Relaxed structures: amorphous Ni82Ta10B8

A learned potential made each cell by melting and quenching, and DFT then relaxed it at 0 K.

A cell of the glass, with its volume free (8 B, 82 Ni and 10 Ta atoms), relaxed in r2SCAN:
100
Lattice="10.2977 0 0 0 10.2977 0 0 0 10.2977" pbc="T T T"
Ni 5.019 3.752 0.214
Ni 0.878 7.41 0.335
Ni 6.897 7.615 0.367
Ni 7.257 10.017 0.551
Ni 5.152 5.96 0.843
B 3.38 0.494 0.924
Ni 7.191 2.635 0.873
Ni 0.83 5.185 0.948
Ni 9.124 1.226 0.983
Ni 3.191 7.098 0.967
Ni 3.388 2.478 1.235
Ni 1.345 1.107 1.255
Ta 5.032 8.914 1.334
Ni 2.24 9.182 1.453
Ni 8.664 4.686 1.597
Ni 0.064 3.062 1.659
Ta 10.019 9.359 1.929
Ni 5.41 1.194 1.977
Ni 9.409 6.907 1.951
Ta 3.15 4.845 2.322
Ni 7.021 6.258 2.291
Ni 5.831 4.18 2.416
Ni 1.46 6.934 2.485
Ni 7.612 8.491 2.566
Ni 7.553 0.596 2.82
Ni 3.362 0.515 2.938
Ni 4.78 6.71 3.05
Ni 1.789 2.768 3.089
Ni 8.347 2.911 3.058
Ni 10.082 1.251 3.282
Ni 3.146 8.312 3.41
B 7.667 4.696 3.475
Ta 0.171 4.855 3.475
Ni 4.099 2.725 3.552
Ni 5.398 9.16 3.731
Ni 1.312 9.799 3.818
Ni 8.611 6.408 4.131
Ni 0.264 7.632 4.275
Ni 9.054 9.492 4.293
Ni 5.538 1.048 4.536
Ni 6.321 3.245 4.522
Ni 2.297 6.287 4.522
Ni 4.316 4.831 4.566
Ni 6.37 5.729 4.575
B 7.087 10.071 4.622
Ni 8.171 1.548 4.927
Ni 7.073 8.064 4.982
Ni 2.189 1.611 5.062
Ni 0.123 2.856 5.141
Ni 2.173 4.052 5.111
Ni 8.386 4.075 5.342
Ni 4.244 7.397 5.316
Ta 3.451 9.9 5.326
Ni 0.131 0.534 5.712
Ni 4.223 2.697 5.922
Ni 0.037 5.666 5.945
Ni 1.352 8.694 6.114
Ni 7.782 6.232 6.332
Ni 9.303 7.987 6.337
Ni 5.741 9.547 6.293
Ni 8.074 10.109 6.462
Ni 6.094 4.314 6.627
Ta 6.482 1.786 6.844
B 10.011 3.87 6.779
Ni 3.655 4.9 6.864
Ni 2.047 6.614 6.881
Ni 5.687 7.055 7.017
B 7.305 8.211 6.964
Ni 9.18 2.124 7.162
Ta 1.888 2.8 7.363
Ni 3.724 8.662 7.394
Ni 1.921 0.271 7.47
Ni 4.235 0.792 7.551
B 9.287 6.331 7.705
B 3.852 6.683 7.712
Ni 8.412 4.537 7.764
Ni 10.004 9.901 7.803
Ni 4.291 3.105 8.32
Ni 0.641 4.968 8.259
Ni 0.251 7.639 8.31
Ni 7.472 6.82 8.549
Ni 5.39 5.306 8.63
Ni 7.942 9.134 8.57
Ni 5.759 9.505 8.72
Ni 6.71 3.253 8.819
Ni 7.958 1.223 9.035
Ni 2.435 7.545 8.985
Ni 0.288 1.472 9.156
Ni 2.745 1.43 9.425
Ni 4.801 7.467 9.379
Ta 3.052 5.189 9.493
Ta 9.262 3.429 9.748
Ni 3.532 9.552 9.657
Ni 9.34 6.002 9.791
Ni 1.027 9.598 9.752
B 9.332 10.217 9.771
Ta 5.347 1.298 9.854
Ni 1.588 3.328 10.032
Ni 7.137 5.115 10.236
Ni 9.086 8.309 10.278

A cell of the glass, with its volume free (8 B, 82 Ni and 10 Ta atoms), relaxed in r2SCAN:
100
Lattice="10.3 0 0 0 10.3 0 0 0 10.3" pbc="T T T"
Ta 5.67 2.742 0.217
Ni 1.58 4.471 0.211
Ni 8.313 9.523 0.166
Ni 2.109 8.666 0.356
Ni 3.114 2.555 0.634
Ni 7.103 5.251 0.626
Ni 8.617 7.214 0.723
Ni 5.087 6.5 0.964
Ni 7.919 3.019 1.222
Ni 6.316 8.653 1.189
Ta 9.622 4.946 1.265
Ni 0.092 9.159 1.286
Ta 9.441 1.051 1.63
Ni 0.979 2.628 1.55
Ni 7.015 0.721 1.705
Ni 3.71 4.65 1.695
Ni 1.785 6.43 1.673
Ni 3.985 8.879 1.732
Ni 4.652 1.033 1.924
Ta 2.201 0.48 2.221
Ni 10.058 7.142 2.505
Ni 8.415 8.884 2.548
Ni 7.157 6.824 2.604
B 5.339 7.611 2.657
Ni 5.802 2.996 2.766
Ni 1.332 4.465 2.851
Ni 7.67 4.581 2.942
Ni 1.715 8.477 2.889
Ni 3.588 6.889 3.071
Ni 2.931 2.797 3.196
Ni 5.744 9.525 3.307
B 6.238 1.195 3.504
Ni 8.105 2.267 3.505
Ni 5.371 5.349 3.531
B 3.159 4.952 3.59
Ni 10.278 10.103 3.721
Ni 0.342 2.369 3.768
Ni 9.67 5.268 3.91
B 7.241 8.232 4.033
Ni 1.475 6.463 4.164
Ni 3.549 9.126 4.153
Ni 4.343 1.136 4.284
Ni 7.728 10.277 4.26
Ni 1.958 0.778 4.694
Ni 5.461 7.547 4.737
Ta 9.591 7.754 4.831
Ni 7.611 6.254 4.942
Ta 4.521 3.499 5.044
Ni 6.913 3.945 5.016
Ni 3.588 5.9 5.29
Ni 9.186 1.238 5.424
Ni 6.487 1.683 5.443
Ni 9.251 3.507 5.392
Ni 1.463 8.795 5.368
Ta 1.498 4.222 5.456
Ni 5.328 9.853 5.795
Ni 7.43 8.652 5.941
B 3.294 10.155 5.885
Ni 0.83 2.062 6.283
Ni 5.69 5.605 6.269
Ni 9.826 5.656 6.321
Ni 3.587 8.165 6.332
B 7.715 0.281 6.439
Ni 1.711 6.653 6.447
Ni 3.294 1.815 6.466
Ni 9.684 9.601 6.526
Ni 7.808 4.671 7.043
Ni 8.032 2.238 7.238
Ni 3.454 4.15 7.176
Ni 1.629 10.288 7.228
Ni 5.802 3.263 7.307
Ni 7.896 6.979 7.418
Ni 5.678 7.909 7.413
Ni 10.18 7.548 7.578
Ni 6.176 0.833 7.695
Ni 9.95 3.662 7.695
Ni 3.779 6.348 7.819
Ni 3.998 10.091 7.859
Ni 9.937 1.186 8.199
Ni 7.892 9.472 8.184
Ni 1.384 5.261 8.282
Ni 2.119 8.019 8.327
Ta 1.831 2.665 8.569
Ni 4.261 2.078 8.681
Ta 5.956 5.477 8.715
Ni 9.058 5.623 9.026
B 2.236 9.859 9.029
B 8.929 7.828 9.123
Ni 0.087 9.308 9.101
Ni 7.69 3.651 9.164
Ni 3.88 4.365 9.513
Ni 6.901 7.557 9.518
Ta 4.462 8.298 9.543
Ni 7.942 1.377 9.659
Ni 5.908 0.13 9.916
Ni 9.904 2.955 9.975
Ni 2.944 6.426 10.041
Ni 0.495 6.95 10
Ni 3.565 0.334 10.222
Ni 1.138 0.856 10.197

A cell of the glass, with its volume free (8 B, 82 Ni and 10 Ta atoms), relaxed in r2SCAN:
100
Lattice="10.2945 0 0 0 10.2945 0 0 0 10.2945" pbc="T T T"
Ni 0.516 6.94 0.151
Ni 6.776 2.713 0.279
Ni 6.014 9.087 0.289
Ni 4.188 2.485 0.443
Ni 7.59 7.297 0.421
B 6.078 0.881 0.752
Ni 9.085 2.882 0.812
Ni 7.965 10.243 0.838
Ta 0.069 0.598 1.028
Ni 6.492 5.034 1.07
Ni 8.996 5.433 1.139
Ni 5.272 6.935 1.054
Ni 3.814 4.678 1.246
Ni 1.307 2.744 1.257
Ni 2.74 6.937 1.255
Ni 1.22 5.097 1.371
Ni 2.506 0.546 1.652
Ta 9.238 7.916 2.095
B 10.07 4.002 2.176
Ni 1.328 8.649 2.174
Ta 4.192 8.769 2.242
Ni 4.929 0.92 2.294
Ni 5.49 3.44 2.326
Ni 7.222 1.561 2.449
Ni 6.856 8.905 2.466
Ni 3.304 2.582 2.726
B 2.712 5.088 2.795
Ni 7.304 6.453 2.782
Ni 9.78 2.18 3.129
Ta 7.819 3.93 3.093
Ni 4.291 6.275 3.14
Ni 8.785 10.209 3.119
B 1.62 1.793 3.221
Ni 9.871 5.705 3.415
Ni 1.324 3.813 3.483
Ni 0.764 0.132 3.607
Ni 1.799 6.705 3.558
Ni 3.105 0.037 3.831
Ni 5.899 7.736 4.223
B 1.779 8.758 4.194
Ni 5.789 2.439 4.321
Ni 3.799 4.183 4.298
Ni 10.151 8.205 4.326
Ni 5.81 10.265 4.26
Ni 5.976 5.19 4.497
Ni 3.562 8.117 4.651
Ni 7.953 1.517 4.824
Ni 7.907 8.897 4.827
Ni 9.565 3.816 5.053
Ni 0.947 2.074 5.235
Ta 8.227 6.236 5.215
Ta 3.536 1.855 5.289
Ni 1.218 5.167 5.376
Ni 9.726 0.182 5.519
Ni 3.358 6.034 5.583
Ni 7.358 3.637 5.668
B 6.193 9.091 5.822
Ni 1.494 7.534 5.903
Ni 1.797 9.962 5.942
Ni 4.233 9.807 6.062
Ni 5.161 3.552 6.394
Ni 5.221 7.238 6.356
Ni 5.953 1.235 6.455
Ni 2.857 3.86 6.622
Ni 9.547 8.448 6.665
Ni 10.086 6.174 6.89
Ni 9.15 2.097 6.956
Ni 7.353 7.781 6.98
Ni 7.814 10.234 6.951
Ni 6.663 5.406 7.141
Ni 0.638 3.77 7.223
Ni 1.974 1.806 7.404
Ni 8.736 4.428 7.389
Ni 4.35 5.397 7.536
Ni 3.256 7.687 7.551
Ni 1.906 5.775 7.904
Ni 6.96 2.885 8.041
Ta 0.261 0.107 8.062
Ta 5.376 9.165 8.083
Ta 4.35 1.943 8.243
Ni 0.882 7.976 8.245
Ni 2.927 9.972 8.156
Ni 8.879 6.864 8.741
Ni 5.955 6.858 8.902
Ni 7.761 8.985 8.931
Ni 6.394 0.778 9.102
B 8.702 3.191 9.077
Ni 8.628 1.136 9.206
Ni 0.269 2.442 9.194
Ni 5.255 4.142 9.312
Ta 2.363 3.889 9.4
Ni 10.204 4.821 9.357
Ni 7.655 4.874 9.427
B 2.254 7.235 9.461
Ni 3.77 5.983 9.624
Ni 2.208 1.305 9.746
Ni 3.914 8.26 9.859
Ni 9.699 8.919 10.038
Ni 4.233 0.225 10.233
Ni 1.786 9.202 10.187

A cell of the glass, with its volume free (8 B, 82 Ni and 10 Ta atoms), relaxed in r2SCAN:
100
Lattice="10.306 0 0 0 10.306 0 0 0 10.306" pbc="T T T"
Ni 2.851 0.732 0.151
Ni 1.305 6.31 0.22
Ni 7.357 1.975 0.395
Ni 9.974 8.055 0.411
Ni 6.216 8.957 0.449
Ni 0.64 10.198 0.505
Ni 9.255 5.697 0.749
Ni 2.136 8.519 0.653
Ta 8.424 10.092 0.737
Ni 9.627 3.082 0.979
Ni 6.425 6.422 1.009
Ni 4.221 7.539 1.039
Ni 7.486 4.261 1.104
B 5.436 4.688 1.34
Ni 1.613 2.26 1.392
Ni 5.562 2.744 1.67
Ni 4.202 9.82 1.741
Ni 3.409 4.264 1.864
Ni 0.952 4.635 1.933
Ni 8.194 7.814 1.888
Ni 6.34 0.517 2.118
Ni 10.035 0.977 2.271
Ta 2.262 6.685 2.484
Ni 3.684 1.757 2.564
Ni 10.298 8.896 2.648
Ni 1.943 10.141 2.576
Ni 5.962 8.355 2.669
Ni 4.708 6.085 2.842
Ni 10.131 6.583 2.797
Ta 7.999 2.314 2.906
B 2.255 3.235 3.046
Ni 6.289 4.314 3.198
Ni 8.784 4.692 3.167
Ni 0.197 2.988 3.304
Ni 8.11 9.864 3.383
Ni 7.103 6.513 3.47
Ni 3.639 8.394 3.582
B 3.445 0.202 3.755
Ni 5.861 2.075 4.078
Ni 3.961 3.737 4.136
Ni 5.32 10.133 4.08
Ni 1.954 1.742 4.306
Ni 1.749 4.712 4.328
B 5.248 7.332 4.355
Ta 10.283 0.224 4.627
Ni 1.258 7.616 4.662
Ta 9.059 7.881 4.73
Ni 3.353 6.449 4.965
Ni 6.767 8.535 4.997
Ni 7.534 3.682 5.102
Ni 5.521 5.456 5.135
Ni 10.074 5.646 5.132
Ni 8.043 1.198 5.205
Ni 2.349 9.696 5.187
Ni 3.917 1.253 5.461
Ta 9.976 3.037 5.564
Ni 7.746 5.996 5.583
Ni 4.613 8.507 5.904
B 3.783 4.716 5.977
Ni 5.192 3.17 6.074
Ni 6.077 0.483 6.248
Ni 2.545 3.201 6.227
Ni 1.413 1.055 6.618
Ni 0.283 9.04 6.582
Ni 8.161 9.421 6.802
Ta 1.595 5.615 6.901
Ni 2.439 7.979 6.863
Ni 8.897 4.62 7.012
Ni 7.36 2.463 7.094
Ni 6.683 7.338 7.127
Ni 4.392 6.316 7.176
Ni 9.443 1.17 7.269
Ni 6.455 4.712 7.265
Ni 9.154 7.089 7.279
Ni 3.662 10.221 7.353
Ni 0.668 3.242 7.743
B 4.243 8.25 7.856
Ta 5.109 1.828 8.142
Ni 3.847 4.173 8.107
Ni 5.872 9.414 8.138
Ni 2.622 1.947 8.415
Ni 0.767 7.659 8.599
Ni 1.733 9.87 8.629
Ni 7.551 0.637 8.715
B 5.432 5.44 8.709
Ni 10.216 5.287 8.809
Ni 9.683 9.674 8.793
Ta 8.641 3.219 9.036
Ni 2.997 7.058 9.03
Ni 7.632 5.722 9.132
Ni 5.482 7.287 9.225
Ni 7.831 8.251 9.179
B 9.258 6.888 9.357
Ni 0.368 1.694 9.475
Ni 6.008 3.804 9.615
Ni 3.981 9.208 9.6
Ta 1.801 3.985 9.894
Ni 5.35 0.785 10.282
Ni 3.926 2.829 10.28
Ni 4.152 5.399 10.256

A cell of the glass, with its volume free (8 B, 82 Ni and 10 Ta atoms), relaxed in r2SCAN:
100
Lattice="10.2939 0 0 0 10.2939 0 0 0 10.2939" pbc="T T T"
Ni 5.359 8.309 0.065
Ni 7.993 4.715 0.169
Ni 2.889 1.115 0.298
Ta 0.823 2.239 0.267
Ni 2.374 4.173 0.679
Ni 3.163 9.111 0.763
Ni 3.359 6.662 0.899
Ni 6.143 0.124 0.965
Ni 4.286 3.141 1.01
Ni 7.21 6.755 0.96
Ni 0.663 10.001 0.996
Ni 8.94 2.999 1.382
Ni 5.729 4.871 1.471
Ni 9.262 8.355 1.532
B 5.297 6.842 1.602
Ta 8.526 0.526 1.683
B 1.546 5.753 1.652
Ni 6.578 2.511 1.753
Ni 9.772 6.116 1.777
Ni 4.339 1.074 2.157
Ni 0.604 3.966 2.226
B 4.652 9.419 2.163
Ni 6.425 8.483 2.315
Ni 1.55 7.752 2.381
Ni 2.459 2.405 2.491
Ni 2.274 10.212 2.597
Ni 0.169 1.676 2.694
Ni 7.921 4.822 2.683
Ni 3.344 5.145 2.706
Ni 4.045 7.69 3.013
Ni 4.784 3.175 3.277
Ni 0.025 9.702 3.282
Ni 5.967 6.147 3.455
Ta 6.203 0.685 3.629
Ni 0.951 5.703 3.655
Ni 9.718 7.495 3.713
Ni 8.025 2.643 3.767
B 6.437 4.073 3.792
Ni 8.036 9.38 3.785
Ni 3.951 9.897 4.146
Ni 0.022 3.32 4.449
Ni 2.395 3.801 4.407
Ni 1.573 1.026 4.536
Ni 9.248 5.326 4.708
Ni 2.743 6.444 4.699
Ni 5.874 8.478 4.652
Ni 7.729 7.076 4.769
Ni 9.575 1.094 4.941
B 4.721 6.748 4.865
Ta 1.673 8.815 4.864
Ta 3.735 1.882 5.138
Ni 4.705 4.731 5.079
Ni 6.095 2.553 5.356
Ni 7.217 4.607 5.596
Ni 9.437 9.06 5.603
Ni 7.497 0.549 5.755
B 8.255 2.546 5.788
Ni 0.379 6.974 5.809
Ni 3.885 8.213 5.892
Ni 1.151 4.86 6.075
Ni 5.29 10.288 6.157
Ni 1.005 2.413 6.364
Ni 5.931 6.499 6.496
Ni 2.972 0.019 6.585
Ni 7.296 8.629 6.625
Ni 3.053 3.571 6.78
Ni 9.318 3.967 6.82
Ni 0.679 0.093 6.909
Ni 8.597 6.506 6.918
Ta 3.283 6.039 7.022
Ni 9.023 1.371 7.308
Ni 5.247 4.305 7.378
Ni 1.735 8.18 7.356
Ni 4.774 1.916 7.492
Ni 7.089 2.648 7.521
Ni 5.17 8.385 7.784
Ta 9.498 8.651 8.034
Ni 0.445 6.174 8.055
B 0.419 1.762 8.211
Ni 7.332 5.031 8.164
Ta 6.667 0.082 8.343
Ni 2.403 1.652 8.264
Ni 1.173 3.762 8.357
B 9.253 4.995 8.669
Ni 7.04 7.427 8.661
Ni 4.001 10.101 8.819
Ni 3.324 7.812 9.033
Ni 9.218 3.027 9.081
Ni 3.685 3.547 9.058
Ni 1.549 9.813 9.099
Ni 2.438 5.642 9.238
Ni 9.539 0.463 9.454
Ta 5.173 5.917 9.456
Ni 6.065 3.617 9.642
Ni 9.036 6.788 9.714
Ni 5.084 1.571 9.821
Ni 7.524 1.724 9.968
Ni 0.223 4.901 10.245
Ta 1.053 7.596 10.229
Ni 7.837 9.044 10.157

A cell of the glass, with its volume free (8 B, 82 Ni and 10 Ta atoms), relaxed in r2SCAN:
100
Lattice="10.2896 0 0 0 10.2896 0 0 0 10.2896" pbc="T T T"
Ta 5.38 0.395 0.11
Ni 1.779 2.666 0.189
Ni 6.798 6.178 0.216
B 7.699 9.792 0.208
Ni 6.505 2.6 0.481
Ni 8.357 7.889 0.507
Ni 4.081 8.669 0.459
Ni 4.132 2.417 0.611
Ni 9.221 5.519 0.743
Ni 2.083 6.754 0.799
Ni 3.095 4.648 0.958
Ni 9.581 9.975 1.031
Ni 1.683 9.235 1.084
Ta 9.389 2.733 1.292
Ni 4.73 6.55 1.38
Ni 6.28 8.707 1.613
Ni 7.46 0.767 1.726
Ni 7.404 4.329 1.731
Ni 10.262 7.559 1.715
Ni 3.461 0.392 1.783
Ni 1.079 1.157 1.907
Ni 0.936 4.27 1.87
Ni 5.114 4.193 2.122
Ni 3.242 8.135 2.523
Ni 2.868 2.607 2.582
Ta 7.595 6.612 2.553
Ni 8.434 8.948 2.766
Ta 5.378 1.9 2.903
Ni 9.388 0.784 3.244
Ni 9.32 4.907 3.237
Ta 1.462 6.455 3.219
Ni 7.864 2.657 3.344
Ni 3.775 5.732 3.38
Ni 0.599 9.219 3.374
Ni 4.94 9.704 3.364
Ni 5.436 7.317 3.549
B 6.743 8.76 3.731
B 1.068 0.949 3.835
Ni 0.195 2.78 3.858
Ni 2.035 4.213 3.957
Ni 7.026 0.404 4.114
Ni 9.558 7.242 4.119
Ni 2.705 10.078 4.103
Ni 6.633 4.918 4.182
Ni 4.363 3.653 4.38
Ni 3.343 7.803 4.773
Ni 2.338 1.945 5.071
B 8.521 5.772 5.062
Ni 8.85 9.32 5.093
Ni 4.572 1.131 5.22
Ni 7.221 7.34 5.182
Ni 8.616 3.872 5.313
Ni 8.72 1.497 5.395
Ni 6.458 2.759 5.374
Ni 0.322 5.33 5.425
Ni 4.992 6.177 5.539
Ni 0.628 0.305 5.674
Ta 1.15 8.116 5.697
B 1.892 3.739 5.803
Ni 2.69 5.645 5.775
Ta 5.336 9.033 5.821
B 5.455 4.294 6.002
Ni 0.186 2.848 6.339
Ni 6.662 0.744 6.412
Ni 2.963 9.83 6.522
Ni 3.801 3.184 6.575
Ni 9.212 7.192 6.557
Ni 7.134 5.229 6.71
B 9.536 9.324 6.899
Ni 7.586 8.888 7.149
Ni 3.518 7.386 7.159
Ni 8.166 2.763 7.413
Ni 5.996 7.207 7.468
Ni 9.568 0.909 7.607
Ni 1.689 4.26 7.646
Ni 1.182 6.615 7.6
Ta 1.885 1.643 7.71
Ta 9.497 4.953 7.733
Ni 4.741 5.134 7.687
Ni 4.463 1.093 7.786
Ni 0.956 9.425 7.885
Ta 5.93 2.951 8.227
Ni 4.605 9.145 8.331
Ni 6.872 0.38 8.567
Ni 8.096 6.736 8.641
Ni 10.167 2.929 8.949
Ni 3.447 3.365 8.919
Ni 2.886 5.735 9.049
Ni 9.048 9.28 8.976
Ni 2.422 8.16 9.157
Ni 4.761 6.91 9.377
Ni 7.885 4.139 9.516
Ni 0.044 7.139 9.55
Ni 6.556 8.484 9.459
Ni 2.953 0.323 9.604
Ni 0.588 0.75 9.741
Ni 8.452 1.457 9.754
Ni 0.903 4.883 9.868
B 0.544 9.013 9.865
Ni 5.238 4.564 10.041
